Relaxed structures: R-3 BiI3(0001) on R-3m SnSb2Te4(0001)

1 cell of BiI3(0001) on 3 of SnSb2Te4(0001), with [11-20] along [10-10]; the film is strained by −0.7% and −0.7% in the plane and +0.9% along its normal. The learned potential PET-MAD placed the film on the substrate, for up to three pairs of terminations. DFT then relaxed up to 6 Å on each side of the interface, with the rest of the substrate held and the rest of the film rigid, and the same atoms of each slab alone.

The interface (6 Bi, 18 I, 12 Sb, 6 Sn and 24 Te atoms), relaxed in r2SCAN+rVV10:
66
Lattice="0 7.5049 0 -6.4994 -3.7524 0 0 0 60.48" pbc="T T F"
Te -4.331 -2.498 7.34
Te -6.498 1.255 7.34
Te -2.165 1.255 7.34
Sb -6.495 -3.746 9.005
Sb -4.329 0.007 9.005
Sb -2.162 3.759 9.005
Te -2.168 -1.249 10.988
Te -4.335 2.504 10.988
Te -0.002 2.504 10.988
Sn -4.333 -2.502 12.862
Sn -2.167 1.251 12.862
Sn 0 5.003 12.862
Te -4.333 0 14.742
Te 0 0 14.742
Te -2.167 3.752 14.742
Sb -2.167 -1.251 16.717
Sb -4.333 2.502 16.717
Sb 0 2.502 16.717
Te -4.333 -2.502 18.375
Te -2.167 1.251 18.375
Te 0 5.003 18.375
Te -4.333 0 21.451
Te 0 0 21.451
Te -2.167 3.752 21.451
Sb -2.167 -1.251 23.109
Sb -4.333 2.502 23.109
Sb 0 2.502 23.109
Te -4.333 -2.502 25.084
Te -2.167 1.251 25.084
Te 0 5.003 25.084
Sn -4.333 0 26.965
Sn 0 0 26.965
Sn -2.167 3.752 26.965
Te -4.333 2.504 28.854
Te -0.003 2.5 28.854
Te -2.165 6.253 28.854
Sb -4.335 -2.504 30.819
Sb -2.167 1.252 30.819
Sb -0.003 5.004 30.819
Te -4.334 0.001 32.48
Te -0.003 0 32.466
Te -2.167 3.754 32.464
I -4.321 2.49 35.723
I -0.003 2.497 35.72
I -2.16 6.242 35.716
Bi -6.494 3.744 37.527
Bi -2.161 3.747 37.529
I -6.489 1.249 39.339
I -2.155 1.24 39.34
I -4.335 4.985 39.346
I -6.472 -1.259 42.718
I -2.176 -1.257 42.722
I -4.331 2.471 42.721
Bi -4.325 -0.013 44.549
Bi -2.156 3.733 44.527
I -2.158 1.254 46.359
I -4.307 4.978 46.353
I -0.011 4.983 46.356
I -6.494 -1.274 49.644
I -4.332 2.496 49.64
I -2.148 6.238 49.646
Bi -4.323 -0.012 51.45
Bi -6.491 3.739 51.457
I -6.494 1.227 53.255
I -2.169 1.242 53.257
I -4.323 5.001 53.262

The strained slab of R-3 BiI3(0001) alone (6 Bi and 18 I atoms), relaxed in r2SCAN+rVV10:
24
Lattice="0 7.5049 0 -6.4994 -3.7524 0 0 0 30.72" pbc="T T F"
I -6.485 -1.264 6.636
I -4.306 2.476 6.639
I -2.153 6.225 6.637
Bi -6.481 3.73 8.443
Bi -2.15 3.732 8.448
I -6.478 1.24 10.255
I -2.145 1.22 10.252
I -4.327 4.981 10.255
I -6.465 -1.263 13.54
I -4.324 2.467 13.543
I -2.169 6.244 13.544
Bi -2.149 3.729 15.348
Bi -4.318 -0.017 15.371
I -2.15 1.25 17.18
I -4.3 4.974 17.174
I -0.004 4.979 17.177
I -6.487 -1.278 20.466
I -4.324 2.492 20.461
I -2.141 6.234 20.467
Bi -4.316 -0.016 22.272
Bi -6.484 3.735 22.278
I -6.487 1.223 24.076
I -2.162 1.238 24.079
I -4.316 4.997 24.084
